Relaxed structures from a DFT study of a Si dangling bond (backed by two N and one O) near the interface of Si2N2O on Si(001)

They can include metastable forms and reference structures, such as a clean host or a free molecule. Learned potentials proposed many of the starting structures, and made any amorphous part.

A reaction's end (FH9N50O26Si161), relaxed in r2SCAN:
247
Lattice="11.5491 0 0 0 11.5491 0 -0.0578 0.2343 28.0609" pbc="T T T"
O 7.361 7.468 0.092
N 11.321 0.239 0.172
N 3.511 3.345 0.386
Si 9.486 3.89 0.736
Si 6.526 11.47 0.66
Si 1.392 0.343 0.883
Si 5.9 7.602 0.866
Si 1.371 7.752 0.875
Si 9.688 0.086 0.985
Si 5.109 3.702 0.951
Si 10.483 7.79 0.979
Si 2.069 4.013 1.148
Si 1.901 9.8 2.009
Si 5.816 1.796 2.108
Si 9.632 5.857 2.08
Si 5.956 9.628 2.083
Si 5.603 5.702 2.21
Si 9.758 9.657 2.241
Si 9.513 2.044 2.26
Si 1.673 2.078 2.419
Si 1.923 5.979 2.355
Si 3.894 9.747 3.365
Si 3.809 1.907 3.486
Si 7.658 5.804 3.457
Si 7.617 1.975 3.601
Si 11.481 5.773 3.598
Si 7.783 9.607 3.556
Si 0.099 9.738 3.599
Si 11.356 2.03 3.741
Si 3.825 5.925 3.688
Si 3.833 3.875 4.866
Si 7.674 3.926 4.902
Si 7.685 7.699 4.911
Si 11.536 7.763 4.913
Si 3.864 7.892 4.911
Si 3.828 11.582 4.879
Si 7.697 11.565 4.91
Si 11.513 0.062 5.005
Si 11.476 3.94 5.043
Si 5.742 3.933 6.248
Si 1.926 0.063 6.29
Si 1.927 3.888 6.267
Si 9.545 3.929 6.338
Si 9.607 7.748 6.295
Si 1.924 7.782 6.271
Si 5.768 7.798 6.295
Si 5.756 11.599 6.254
Si 9.579 11.584 6.33
Si 1.922 1.99 7.646
Si 5.761 2.003 7.604
Si 1.938 5.822 7.608
Si 5.735 5.838 7.635
Si 9.583 1.987 7.663
Si 9.587 5.836 7.687
Si 1.898 9.694 7.655
Si 5.762 9.717 7.663
Si 9.578 9.67 7.686
Si -0.018 1.996 8.993
Si 3.847 2.019 8.989
Si 7.658 2.003 9.01
Si 0.011 5.798 8.98
Si 3.822 5.814 9.011
Si 7.65 5.832 9.025
Si -0.019 9.687 9.021
Si 3.829 9.71 9.019
Si 7.658 9.717 9.054
Si 0.005 7.719 10.322
Si 3.825 7.75 10.33
Si -0.016 0.091 10.363
Si 3.837 0.124 10.362
Si 7.661 0.116 10.406
Si -0.004 3.896 10.395
Si 3.818 3.901 10.413
Si 7.663 3.899 10.411
Si 7.645 7.762 10.359
Si 9.614 7.728 11.637
Si 9.616 0.106 11.727
Si 1.915 0.164 11.72
Si 5.72 7.724 11.707
Si 1.918 7.758 11.693
Si 5.727 0.128 11.769
Si 1.895 3.897 11.813
Si 5.734 3.88 11.789
Si 9.614 3.892 11.763
Si 9.626 9.656 12.949
Si 1.907 9.743 12.951
Si 5.693 9.677 12.981
Si 5.747 5.815 13.115
Si 1.924 5.871 13.114
Si 9.577 5.859 13.06
Si 9.659 1.981 13.179
Si 1.891 1.996 13.26
Si 5.721 2.01 13.253
Si 7.664 9.545 14.199
Si 3.772 9.704 14.337
Si 0.004 9.829 14.28
Si 11.496 5.996 14.391
Si 7.734 1.937 14.526
Si 3.852 5.807 14.511
Si 7.678 5.775 14.469
Si -0.028 2.04 14.692
Si 3.79 1.989 14.708
Si 7.655 11.367 15.592
Si 3.776 7.812 15.719
Si 7.594 7.752 15.725
Si -0.014 8.003 15.671
Si 0.009 4.193 15.847
Si 7.821 3.885 15.903
Si 3.796 11.447 15.911
Si 11.444 11.494 15.945
Si 3.812 4.008 16.086
Si 9.553 8.226 16.893
Si 5.841 10.698 16.899
Si 1.861 7.882 17.092
Si 5.65 8.184 17.059
Si 5.898 3.673 17.23
Si 9.365 11.118 17.16
Si 9.741 4.414 17.312
Si 1.808 4.655 17.325
Si 1.832 11.112 17.268
O 9.287 1.016 17.98
N 1.704 6.315 18.03
N 1.912 9.459 18
N 9.098 9.587 18.047
N 6.087 2.198 18.269
H 10.084 3.354 18.284
Si 9.764 6.577 18.436
O 5.319 7.276 18.428
O 1.501 3.514 18.486
N 1.934 0.661 18.617
N 6.312 4.702 18.624
Si 6.15 0.498 18.732
N 8.254 7.142 19.073
Si 1.741 2.215 19.412
Si 5.504 5.988 19.422
Si 8.856 1.463 19.466
Si 6.647 3.273 19.507
Si 8.287 8.838 19.465
N 11.019 7.048 19.607
N 4.849 11.212 19.619
Si 3.31 0.348 19.744
Si 1.115 6.566 19.677
Si 1.644 9.476 19.707
N 7.514 0.471 19.861
H 7.923 6.661 19.905
O 6.805 9.378 19.915
N 3.384 2.062 19.959
N 8.247 3.017 19.964
N 4.106 5.151 19.989
O 0.058 9.663 20.026
O 10.137 1.172 20.417
N 2.102 7.928 20.351
Si 4.122 3.426 20.658
Si 10.83 8.391 20.688
N 2.479 10.659 20.655
O 5.715 3.14 20.845
N 1.327 5.324 20.779
O 6.266 6.489 20.833
Si 5.518 10.013 20.753
N 0.823 2.487 20.928
N 9.213 8.763 20.931
Si 2.991 5.486 21.232
N 4.72 8.606 21.451
Si 7.533 0.317 21.577
Si 10.861 2.062 21.568
Si 8.447 3.256 21.68
O 10.06 3.49 21.776
Si 1.338 3.907 21.78
Si 3.067 8.14 21.827
N 3.051 3.892 21.858
N 6.069 11.127 21.979
H 7.704 4.421 22.135
Si 5.905 7.461 22.114
O -0.036 8.14 22.14
Si 2.451 10.787 22.342
N 8.757 10.958 22.326
N 8.071 1.752 22.476
N 3.046 6.586 22.517
Si 8.7 9.275 22.478
O 3.675 0.189 22.672
N 7.168 8.488 22.749
N 2.592 9.264 23.037
O 1.14 11.337 23.069
Si 5.188 0.34 23.207
N 10.791 1.4 23.177
Si 9.173 0.702 23.392
N 5.196 2.053 23.362
H 6.072 2.553 23.441
N 0.801 4.253 23.437
N 5.366 6.401 23.467
H 6.754 8.891 23.592
Si 11.094 7.957 23.689
O 7.902 6.041 23.845
Si 0.836 1.123 23.918
N 2.222 2.148 23.931
N 10.469 6.411 23.873
N 9.773 9.083 23.908
Si 3.774 5.946 23.974
Si 3.901 2.609 24.294
N 3.513 4.299 24.389
Si 11.272 5.044 24.42
Si 6.498 5.978 24.621
Si 1.912 3.682 24.652
N 0.937 7.931 24.692
Si 2.195 9.135 24.686
Si 9.164 5.895 24.796
N 5.546 11.378 24.79
N 8.555 11.553 24.89
N 9.818 4.303 25.008
H 5.248 10.454 25.087
O 6.524 4.485 25.252
Si 9.228 10.018 25.254
F 3.067 11.563 25.312
O 0.524 0.884 25.487
N 3.209 6.617 25.465
O 3.606 9.083 25.577
O 1.406 10.115 25.749
O 6.428 7.139 25.769
H 2.291 11.21 25.787
N 0.58 5.467 25.898
Si 1.517 6.842 25.878
H 0.446 10.003 25.852
N 4.207 2.173 25.982
Si 5.429 0.989 26.054
N 6.875 1.964 26.143
O 8.124 9.184 26.118
O 8.904 6.66 26.211
O 10.454 10.513 26.245
N 9.743 1.742 26.342
N 1.687 3.262 26.33
Si 8.235 0.958 26.357
Si 9.719 3.43 26.461
Si 10.952 0.547 26.56
Si 6.857 3.628 26.616
Si 7.71 7.699 26.595
Si 3.574 7.835 26.633
Si 2.989 2.465 27.145
Si 0.777 4.365 27.267
N 8.349 3.901 27.389
N 1.983 7.631 27.356
O 5.434 11.665 27.444
O 5.782 4.252 27.609
H 10.016 8.162 27.627
N 10.773 3.921 27.711
O 2.418 1.047 27.786
O 4.697 7.951 27.756
N 8.13 0.257 27.994

A reaction's end (FH7N50O25Si161), relaxed in r2SCAN:
244
Lattice="11.5491 0 0 0 11.5491 0 -0.0578 0.2343 28.0609" pbc="T T T"
O 7.374 7.479 0.111
N 11.3 0.248 0.177
N 3.489 3.336 0.364
Si 9.481 3.915 0.719
Si 6.518 11.471 0.674
Si 1.36 0.347 0.889
Si 5.091 3.695 0.924
Si 5.915 7.6 0.889
Si 1.38 7.778 0.909
Si 9.676 0.1 0.989
Si 10.488 7.809 0.989
Si 2.062 4.026 1.142
Si 1.893 9.821 2.037
Si 5.803 1.802 2.103
Si 9.629 5.872 2.079
Si 5.954 9.631 2.099
Si 5.602 5.689 2.207
Si 9.752 9.673 2.25
Si 9.507 2.065 2.251
Si 1.661 2.091 2.415
Si 1.927 5.986 2.364
Si 3.892 9.757 3.378
Si 3.798 1.917 3.485
Si 7.657 5.806 3.459
Si 7.611 1.988 3.593
Si 11.478 5.78 3.598
Si 7.781 9.613 3.568
Si 0.088 9.752 3.615
Si 11.346 2.044 3.74
Si 3.829 5.927 3.693
Si 3.825 0.045 4.884
Si 3.829 3.88 4.87
Si 7.671 3.931 4.904
Si 7.68 7.702 4.916
Si 11.531 7.769 4.917
Si 3.862 7.896 4.915
Si 7.693 11.578 4.909
Si 11.506 0.078 5.011
Si 11.472 3.949 5.047
Si 1.921 0.072 6.294
Si 5.753 0.06 6.256
Si 1.924 3.894 6.27
Si 5.739 3.938 6.251
Si 9.542 3.934 6.341
Si 1.921 7.786 6.273
Si 5.765 7.803 6.3
Si 9.602 7.75 6.299
Si 9.573 11.595 6.334
Si 5.759 2.009 7.609
Si 1.936 5.826 7.611
Si 5.731 5.842 7.638
Si 1.92 1.997 7.652
Si 9.58 1.993 7.668
Si 9.584 5.84 7.691
Si 1.896 9.7 7.655
Si 5.759 9.724 7.665
Si 9.573 9.676 7.686
Si 3.845 2.023 8.994
Si 7.655 2.007 9.015
Si 11.529 1.999 8.998
Si 0.008 5.8 8.983
Si 3.819 5.818 9.014
Si 7.647 5.835 9.028
Si 3.826 9.715 9.021
Si 11.527 9.691 9.021
Si 7.655 9.722 9.055
Si 0.003 7.722 10.322
Si 3.823 7.754 10.332
Si -0.018 0.093 10.365
Si 3.836 0.127 10.367
Si 7.658 0.119 10.409
Si -0.006 3.899 10.398
Si 3.816 3.905 10.417
Si 7.66 3.903 10.413
Si 7.642 7.765 10.36
Si 9.612 7.729 11.636
Si 9.613 0.106 11.728
Si 1.912 0.165 11.724
Si 5.718 7.725 11.709
Si 1.915 7.759 11.695
Si 5.726 0.128 11.774
Si 1.893 3.899 11.815
Si 5.733 3.882 11.793
Si 9.611 3.894 11.763
Si 9.624 9.655 12.947
Si 1.905 9.743 12.954
Si 5.694 9.676 12.987
Si 5.748 5.815 13.118
Si 1.922 5.872 13.115
Si 9.574 5.86 13.059
Si 9.656 1.982 13.179
Si 1.889 1.998 13.262
Si 5.721 2.011 13.257
Si 7.667 9.54 14.205
Si 3.772 9.699 14.34
Si -0.001 9.827 14.279
Si 11.492 5.992 14.389
Si 7.734 1.939 14.53
Si 3.851 5.803 14.51
Si 7.678 5.776 14.473
Si 3.789 1.988 14.709
Si 11.516 2.041 14.692
Si 7.659 11.365 15.592
Si 7.601 7.749 15.736
Si 3.78 7.805 15.721
Si -0.02 7.998 15.666
Si 0.001 4.191 15.85
Si 7.823 3.888 15.907
Si 3.797 11.445 15.909
Si 11.437 11.496 15.941
Si 3.806 4.005 16.087
Si 9.56 8.221 16.911
Si 5.846 10.694 16.894
Si 1.856 7.869 17.079
Si 5.652 8.179 17.065
Si 5.895 3.673 17.226
Si 9.365 11.119 17.166
Si 9.74 4.418 17.326
Si 1.799 4.646 17.326
Si 1.826 11.111 17.255
O 9.277 1.013 17.992
N 1.687 6.307 18.027
N 1.907 9.45 17.976
N 9.107 9.59 18.055
N 6.082 2.197 18.262
H 10.085 3.348 18.287
O 5.322 7.273 18.437
O 1.493 3.511 18.493
Si 9.773 6.582 18.467
N 1.93 0.664 18.602
N 6.307 4.697 18.623
Si 6.155 0.498 18.723
N 8.264 7.153 19.097
Si 1.727 2.209 19.419
Si 5.504 5.98 19.426
Si 8.847 1.464 19.478
Si 6.64 3.268 19.505
Si 8.307 8.849 19.482
N 11.022 7.05 19.648
N 4.857 11.212 19.602
Si 3.316 0.345 19.709
Si 1.115 6.558 19.68
Si 1.655 9.458 19.679
N 7.497 0.481 19.872
H 7.921 6.673 19.924
O 6.823 9.388 19.927
N 3.374 2.053 19.96
N 8.241 3.022 19.964
N 4.106 5.141 19.995
O 0.077 9.659 20.021
N 2.11 7.914 20.335
O 10.126 1.171 20.428
N 2.514 10.631 20.603
Si 4.115 3.414 20.661
Si 10.852 8.407 20.725
Si 5.517 10.009 20.742
O 5.708 3.125 20.844
N 1.332 5.319 20.785
O 6.276 6.467 20.836
N 0.807 2.491 20.936
N 9.233 8.787 20.95
Si 2.994 5.473 21.24
N 4.738 8.583 21.421
Si 7.493 0.337 21.589
Si 10.843 2.064 21.581
Si 8.433 3.27 21.68
O 10.046 3.497 21.778
Si 1.331 3.906 21.786
Si 3.089 8.126 21.792
N 3.048 3.878 21.868
N 6.029 11.128 21.986
H 7.696 4.444 22.124
Si 5.915 7.45 22.11
O -0.004 8.216 22.189
Si 2.414 10.787 22.276
N 8.713 10.981 22.337
N 8.034 1.774 22.483
N 3.056 6.582 22.516
Si 8.69 9.298 22.489
O 3.611 0.192 22.693
N 7.17 8.482 22.751
O 1.057 11.4 22.85
N 2.624 9.264 22.976
Si 5.129 0.316 23.213
N 10.746 1.417 23.195
Si 9.133 0.723 23.406
N 5.174 2.025 23.378
H 6.053 2.521 23.429
N 0.807 4.277 23.447
N 5.379 6.392 23.473
H 6.775 8.835 23.624
Si 11.123 8.1 23.752
Si 0.8 1.074 23.893
N 2.196 2.11 23.946
O 7.947 6.076 23.865
N 10.547 6.523 23.944
N 9.747 9.14 23.922
Si 3.774 5.946 23.985
Si 3.873 2.585 24.291
N 3.504 4.288 24.416
Si 11.318 5.117 24.441
Si 1.896 3.657 24.649
Si 6.529 5.974 24.617
Si 2.326 9.267 24.634
Si 9.214 5.965 24.819
N 0.927 8.249 24.846
N 5.388 11.35 24.814
N 8.508 11.576 24.904
N 9.864 4.368 25.011
H 5.22 10.4 25.12
F 2.044 10.761 25.057
O 6.544 4.471 25.223
Si 9.207 10.051 25.284
N 3.186 6.704 25.428
O 0.478 0.86 25.461
O 3.619 9.155 25.669
O 6.438 7.116 25.785
N 0.607 5.581 25.916
Si 1.503 6.989 25.896
N 4.106 2.069 25.966
Si 5.39 0.964 26.075
O 8.081 9.202 26.113
N 6.829 1.956 26.157
O 8.924 6.702 26.239
N 1.637 3.288 26.325
O 10.417 10.516 26.277
Si 8.221 0.982 26.374
N 9.735 1.759 26.352
Si 9.733 3.452 26.444
Si 10.938 0.517 26.555
Si 6.854 3.628 26.602
Si 7.706 7.715 26.61
Si 3.593 7.855 26.658
Si 2.925 2.45 27.139
Si 0.775 4.437 27.261
N 8.345 3.913 27.366
N 2.013 7.693 27.392
O 5.422 11.641 27.46
O 5.753 4.244 27.573
H 10.03 8.19 27.638
N 10.771 3.976 27.696
O 2.371 1.037 27.778
O 4.727 7.932 27.765
N 8.115 0.274 28.007

A reaction's end (FH9N50O26Si161), relaxed in HSE06:
247
Lattice="11.5491 0 0 0 11.5491 0 -0.0578 0.2343 28.0609" pbc="T T T"
O 7.371 7.488 0.106
N 11.256 0.338 0.179
N 3.498 3.36 0.365
Si 9.493 3.924 0.727
Si 6.522 11.505 0.673
Si 1.351 0.267 0.844
Si 5.093 3.707 0.942
Si 5.918 7.607 0.892
Si 1.411 7.738 0.936
Si 9.668 0.143 0.996
Si 10.511 7.807 1.022
Si 2.058 4.001 1.154
Si 5.797 1.812 2.122
Si 9.636 5.872 2.1
Si 5.954 9.648 2.093
Si 1.883 9.793 2.088
Si 5.606 5.7 2.222
Si 9.766 9.694 2.249
Si 9.5 2.086 2.275
Si 1.652 2.036 2.379
Si 1.924 5.952 2.387
Si 3.896 9.755 3.395
Si 3.78 1.909 3.48
Si 7.66 5.808 3.472
Si 7.604 2 3.611
Si 11.477 5.77 3.62
Si 7.786 9.619 3.561
Si 0.081 9.741 3.648
Si 11.359 2.04 3.738
Si 3.831 5.92 3.706
Si 3.828 0.046 4.892
Si 3.83 3.868 4.872
Si 7.668 3.937 4.922
Si 7.681 7.71 4.918
Si 11.521 7.758 4.936
Si 3.864 7.893 4.925
Si 7.695 11.579 4.911
Si 11.505 0.08 5.022
Si 11.476 3.935 5.058
Si 1.923 0.07 6.299
Si 5.756 0.06 6.26
Si 1.929 3.889 6.276
Si 5.735 3.934 6.26
Si 9.544 3.927 6.349
Si 9.596 7.744 6.311
Si 1.92 7.783 6.278
Si 5.767 7.799 6.305
Si 9.572 11.594 6.34
Si 5.762 2.006 7.615
Si 1.938 5.823 7.614
Si 5.731 5.839 7.643
Si 1.923 1.993 7.657
Si 9.579 1.988 7.676
Si 9.581 5.833 7.698
Si 1.897 9.697 7.658
Si 5.76 9.722 7.666
Si 9.573 9.674 7.689
Si -0.019 1.995 8.999
Si 3.848 2.019 8.997
Si 7.655 2.002 9.02
Si 0.009 5.796 8.983
Si 3.819 5.815 9.018
Si 7.645 5.826 9.033
Si 3.827 9.713 9.021
Si 11.528 9.688 9.021
Si 7.655 9.717 9.057
Si 0.005 7.718 10.32
Si 3.824 7.752 10.332
Si -0.017 0.088 10.365
Si 3.838 0.122 10.368
Si 7.659 0.113 10.41
Si -0.005 3.894 10.398
Si 3.818 3.901 10.418
Si 7.66 3.897 10.417
Si 7.643 7.76 10.359
Si 9.614 7.722 11.632
Si 9.615 0.1 11.725
Si 1.914 0.159 11.722
Si 5.719 7.722 11.706
Si 1.917 7.754 11.692
Si 5.728 0.123 11.775
Si 1.894 3.893 11.814
Si 5.734 3.877 11.793
Si 9.613 3.888 11.762
Si 9.628 9.648 12.942
Si 1.909 9.737 12.95
Si 5.697 9.671 12.986
Si 5.748 5.813 13.111
Si 1.923 5.867 13.111
Si 9.576 5.855 13.054
Si 9.658 1.975 13.174
Si 1.89 1.99 13.259
Si 5.721 2.005 13.254
Si 7.672 9.536 14.199
Si 3.775 9.69 14.336
Si 0.002 9.821 14.273
Si 11.494 5.986 14.384
Si 7.736 1.935 14.523
Si 3.854 5.795 14.503
Si 7.679 5.776 14.463
Si 3.79 1.979 14.703
Si 11.516 2.033 14.686
Si 7.663 11.36 15.586
Si 7.606 7.748 15.729
Si 3.781 7.796 15.716
Si -0.02 7.992 15.657
Si -0.002 4.182 15.841
Si 7.821 3.889 15.893
Si 3.8 11.434 15.903
Si 11.441 11.487 15.934
Si 3.808 3.996 16.074
Si 9.563 8.221 16.908
Si 5.851 10.681 16.887
Si 1.855 7.856 17.069
Si 5.659 8.168 17.054
Si 5.899 3.659 17.216
Si 1.832 11.097 17.249
Si 9.37 11.114 17.158
Si 9.733 4.424 17.309
Si 1.799 4.631 17.314
O 9.285 0.999 17.994
N 1.683 6.292 18.013
N 1.908 9.436 17.963
N 9.117 9.588 18.047
N 6.089 2.186 18.251
H 10.057 3.352 18.271
O 5.336 7.25 18.418
O 1.503 3.486 18.473
Si 9.778 6.584 18.462
N 1.941 0.644 18.601
N 6.315 4.679 18.611
Si 6.161 0.49 18.715
N 8.275 7.16 19.094
Si 1.736 2.195 19.412
Si 5.511 5.961 19.409
Si 8.85 1.454 19.475
Si 6.646 3.251 19.494
Si 8.324 8.853 19.474
N 11.028 7.04 19.648
N 4.868 11.205 19.593
Si 3.324 0.328 19.701
Si 1.118 6.544 19.664
Si 1.665 9.442 19.663
N 7.497 0.48 19.869
H 7.915 6.681 19.912
O 6.843 9.397 19.92
N 3.377 2.035 19.956
N 8.247 3.012 19.954
N 4.115 5.115 19.974
O 0.094 9.644 20.018
N 2.118 7.895 20.31
O 10.124 1.162 20.428
Si 4.123 3.398 20.646
N 2.537 10.602 20.592
Si 10.866 8.399 20.723
Si 5.535 10.011 20.733
O 5.713 3.11 20.831
N 1.343 5.302 20.766
O 6.277 6.451 20.82
N 0.809 2.483 20.924
N 9.25 8.795 20.944
Si 3.002 5.455 21.211
N 4.759 8.577 21.396
Si 7.496 0.337 21.584
Si 10.846 2.058 21.572
Si 8.439 3.259 21.667
Si 3.114 8.111 21.746
O 10.049 3.486 21.768
Si 1.339 3.894 21.776
N 3.056 3.867 21.854
N 6.033 11.128 21.984
H 7.704 4.435 22.114
Si 5.927 7.441 22.088
O -0.001 8.219 22.194
Si 2.423 10.768 22.264
N 8.71 10.98 22.341
N 8.04 1.77 22.476
N 3.09 6.57 22.473
Si 8.698 9.299 22.48
N 7.181 8.474 22.73
O 3.618 11.723 22.683
O 1.064 11.409 22.805
N 2.639 9.229 22.942
Si 5.129 0.32 23.207
N 10.751 1.412 23.187
Si 9.137 0.725 23.4
N 5.16 2.028 23.373
H 6.037 2.526 23.418
N 0.802 4.273 23.429
N 5.394 6.394 23.46
H 6.782 8.822 23.6
Si 11.13 8.119 23.757
Si 0.804 1.064 23.872
N 2.183 2.118 23.943
O 7.96 6.086 23.866
N 9.751 9.155 23.925
Si 3.784 5.945 23.951
N 10.562 6.545 23.961
Si 3.858 2.59 24.285
N 3.492 4.298 24.408
Si 11.32 5.12 24.423
Si 6.54 5.998 24.614
Si 2.383 9.215 24.599
Si 1.884 3.671 24.652
Si 9.223 5.988 24.824
N 5.399 11.371 24.811
N 0.932 8.28 24.87
F 2.189 10.781 24.881
N 8.517 11.594 24.906
N 9.866 4.394 25.009
H 5.262 10.422 25.128
O 6.549 4.51 25.248
Si 9.203 10.068 25.284
O 0.487 0.784 25.439
N 3.188 6.754 25.361
O 3.604 9.164 25.717
O 6.448 7.153 25.764
N 0.649 5.55 25.878
Si 1.517 6.975 25.886
N 4.106 2.086 25.959
Si 5.402 0.996 26.064
N 6.837 1.986 26.143
O 8.088 9.22 26.119
O 8.925 6.725 26.238
N 9.739 1.796 26.306
N 1.635 3.272 26.325
O 10.406 10.538 26.291
Si 8.226 1.012 26.368
Si 9.735 3.485 26.442
Si 10.923 0.563 26.553
Si 6.863 3.651 26.611
Si 7.707 7.734 26.609
H 1.973 10.761 26.644
Si 3.593 7.83 26.668
H 0.647 9.989 26.851
Si 2.938 2.472 27.149
Si 0.789 4.432 27.26
O 1.436 10.314 27.305
N 8.355 3.927 27.373
N 2.04 7.569 27.417
O 5.435 11.68 27.453
O 5.77 4.242 27.598
N 10.773 4.004 27.689
H 10.052 8.169 27.667
O 2.403 1.069 27.807
O 4.735 7.905 27.762
N 8.118 0.321 28.004

A reaction's end (FH9N50O26Si161), relaxed in HSE06:
247
Lattice="11.5491 0 0 0 11.5491 0 -0.0578 0.2343 28.0609" pbc="T T T"
O 7.376 7.473 0.088
N 11.286 0.263 0.162
N 3.493 3.343 0.352
Si 9.492 3.901 0.716
Si 6.534 11.492 0.661
Si 1.341 0.37 0.894
Si 5.093 3.685 0.931
Si 5.914 7.556 0.862
Si 1.388 7.791 0.865
Si 9.672 0.104 0.982
Si 10.492 7.802 0.983
Si 2.065 4.034 1.124
Si 5.931 9.621 2.044
Si 1.861 9.829 2.019
Si 5.801 1.797 2.115
Si 9.635 5.863 2.074
Si 5.617 5.675 2.22
Si 9.744 9.668 2.237
Si 9.504 2.061 2.254
Si 1.93 6.002 2.335
Si 1.656 2.111 2.41
Si 3.874 9.76 3.343
Si 3.79 1.915 3.481
Si 7.667 5.794 3.461
Si 7.755 9.603 3.533
Si 7.608 1.987 3.598
Si 11.486 5.782 3.582
Si 0.075 9.748 3.609
Si 11.343 2.047 3.74
Si 3.824 5.928 3.678
Si 3.822 3.882 4.858
Si 7.672 3.927 4.909
Si 7.671 7.702 4.899
Si 11.518 7.767 4.906
Si 3.85 7.903 4.892
Si 3.812 11.585 4.868
Si 7.68 11.563 4.89
Si 11.495 0.075 5.002
Si 11.47 3.955 5.04
Si 5.741 0.056 6.239
Si 5.731 3.938 6.241
Si 1.911 0.067 6.281
Si 1.919 3.892 6.261
Si 9.541 3.933 6.338
Si 9.59 7.748 6.286
Si 1.911 7.785 6.255
Si 5.752 7.802 6.281
Si 9.559 11.59 6.319
Si 1.91 1.992 7.639
Si 5.748 2.006 7.594
Si 1.926 5.827 7.597
Si 5.719 5.844 7.624
Si 1.885 9.696 7.642
Si 5.748 9.721 7.649
Si 9.57 1.988 7.656
Si 9.571 5.842 7.682
Si 9.564 9.674 7.672
Si 3.835 2.02 8.98
Si 7.643 2.006 9
Si 11.518 1.994 8.984
Si -0.002 5.8 8.969
Si 3.807 5.817 9.001
Si 7.633 5.834 9.016
Si 3.815 9.713 9.005
Si 7.644 9.72 9.04
Si 11.517 9.688 9.007
Si -0.009 7.72 10.308
Si 3.81 7.754 10.317
Si 7.629 7.765 10.346
Si 3.824 0.124 10.351
Si 7.646 0.117 10.393
Si 11.52 0.089 10.351
Si -0.019 3.896 10.382
Si 3.803 3.903 10.402
Si 7.646 3.901 10.4
Si 9.6 7.727 11.621
Si 9.601 0.104 11.713
Si 1.901 0.161 11.708
Si 9.599 3.892 11.749
Si 5.704 7.726 11.693
Si 1.903 7.757 11.68
Si 5.714 0.127 11.758
Si 1.879 3.896 11.8
Si 5.719 3.881 11.778
Si 1.893 9.74 12.939
Si 9.613 9.653 12.933
Si 9.561 5.859 13.044
Si 5.68 9.676 12.972
Si 5.732 5.817 13.099
Si 1.907 5.87 13.1
Si 1.875 1.994 13.245
Si 5.706 2.009 13.24
Si 9.643 1.98 13.163
Si 7.653 9.541 14.186
Si 3.759 9.696 14.325
Si -0.012 9.826 14.264
Si 11.48 5.993 14.376
Si 7.719 1.938 14.512
Si 3.837 5.802 14.493
Si 7.661 5.778 14.452
Si 3.773 1.983 14.691
Si 11.503 2.037 14.676
Si 7.642 11.363 15.576
Si 3.764 7.804 15.707
Si 7.587 7.752 15.715
Si -0.031 8.001 15.654
Si -0.014 4.189 15.833
Si 7.801 3.89 15.884
Si 3.78 11.438 15.894
Si 11.425 11.49 15.928
Si 3.791 4.002 16.064
Si 9.543 8.226 16.893
Si 5.829 10.684 16.879
Si 5.642 8.173 17.044
Si 1.843 7.871 17.072
Si 9.348 11.115 17.146
Si 5.878 3.663 17.21
Si 1.816 11.103 17.248
Si 9.717 4.426 17.295
Si 1.786 4.647 17.309
O 9.259 1.003 17.979
N 1.679 6.307 18.013
N 1.898 9.448 17.975
N 9.095 9.589 18.035
N 6.064 2.188 18.246
H 10.036 3.355 18.261
Si 9.763 6.586 18.443
O 5.32 7.257 18.409
O 1.487 3.503 18.469
N 1.925 0.657 18.594
N 6.288 4.683 18.607
Si 6.132 0.489 18.71
N 8.257 7.155 19.074
Si 1.723 2.208 19.4
Si 5.493 5.972 19.406
Si 8.823 1.456 19.459
Si 6.62 3.255 19.488
Si 8.3 8.847 19.46
N 11.014 7.047 19.623
N 4.838 11.202 19.594
Si 3.299 0.34 19.708
Si 1.108 6.562 19.663
Si 1.643 9.459 19.678
N 7.475 0.477 19.857
N 3.361 2.049 19.947
N 8.222 3.012 19.946
H 7.903 6.675 19.895
O 6.817 9.39 19.905
N 4.095 5.135 19.979
O 0.065 9.652 20.011
N 2.103 7.913 20.327
O 10.105 1.171 20.407
Si 4.101 3.415 20.637
N 2.483 10.644 20.615
Si 10.842 8.397 20.704
Si 5.513 10.001 20.727
O 5.69 3.12 20.827
N 1.323 5.321 20.768
O 6.263 6.461 20.815
N 0.793 2.491 20.916
N 9.224 8.781 20.929
Si 2.983 5.473 21.221
N 4.734 8.576 21.401
Si 10.823 2.073 21.545
Si 7.484 0.322 21.569
Si 8.414 3.254 21.659
O 10.025 3.494 21.756
Si 1.318 3.91 21.767
N 3.03 3.875 21.841
Si 3.088 8.121 21.783
N 6.023 11.114 21.973
H 7.672 4.421 22.114
Si 5.905 7.439 22.093
O -0.018 8.201 22.164
Si 2.418 10.771 22.293
N 8.704 10.965 22.319
N 8.033 1.756 22.46
N 3.062 6.574 22.5
Si 8.688 9.281 22.473
N 7.165 8.47 22.73
O 3.61 11.737 22.695
N 2.631 9.256 22.97
O 1.087 11.324 22.987
Si 5.131 0.3 23.206
N 10.745 1.407 23.154
Si 9.125 0.706 23.379
N 5.17 2.007 23.365
H 6.04 2.515 23.412
N 0.798 4.278 23.432
N 5.371 6.384 23.458
H 6.761 8.832 23.594
Si 11.137 8.085 23.731
Si 0.775 1.103 23.848
O 7.943 6.06 23.838
N 2.169 2.107 23.926
N 10.54 6.517 23.929
N 9.757 9.134 23.904
Si 3.77 5.917 23.968
Si 3.861 2.56 24.265
N 3.509 4.252 24.36
Si 11.307 5.113 24.434
Si 1.898 3.666 24.622
Si 6.529 5.99 24.6
Si 2.392 9.217 24.645
Si 9.205 5.962 24.798
N 0.962 8.202 24.798
N 5.406 11.35 24.806
N 8.521 11.574 24.885
N 9.851 4.366 24.995
H 5.23 10.404 25.121
O 6.541 4.505 25.241
Si 9.211 10.044 25.264
O 0.488 0.751 25.426
N 3.153 6.559 25.452
O 3.817 8.897 25.453
O 2.273 10.614 25.468
H 1.494 11.193 25.512
O 6.454 7.147 25.742
N 4.097 2.064 25.942
N 0.565 5.572 25.915
Si 1.5 6.954 25.876
Si 5.414 0.994 26.039
N 6.853 1.981 26.1
O 8.094 9.205 26.102
O 8.918 6.699 26.214
Si 8.229 0.994 26.345
N 9.753 1.766 26.29
N 1.638 3.294 26.293
O 10.407 10.515 26.272
Si 9.736 3.459 26.432
Si 10.909 0.516 26.551
Si 6.868 3.638 26.593
Si 7.711 7.719 26.59
Si 3.622 7.758 26.617
H 2.976 10.455 26.897
Si 2.927 2.473 27.123
Si 0.772 4.429 27.243
N 2.019 7.693 27.345
N 8.358 3.902 27.364
O 5.47 11.716 27.438
O 5.772 4.207 27.589
H 10.011 8.17 27.638
N 10.777 3.95 27.69
O 4.736 7.714 27.741
F 3.329 10.139 27.732
O 2.318 1.087 27.763
N 8.129 0.309 27.987
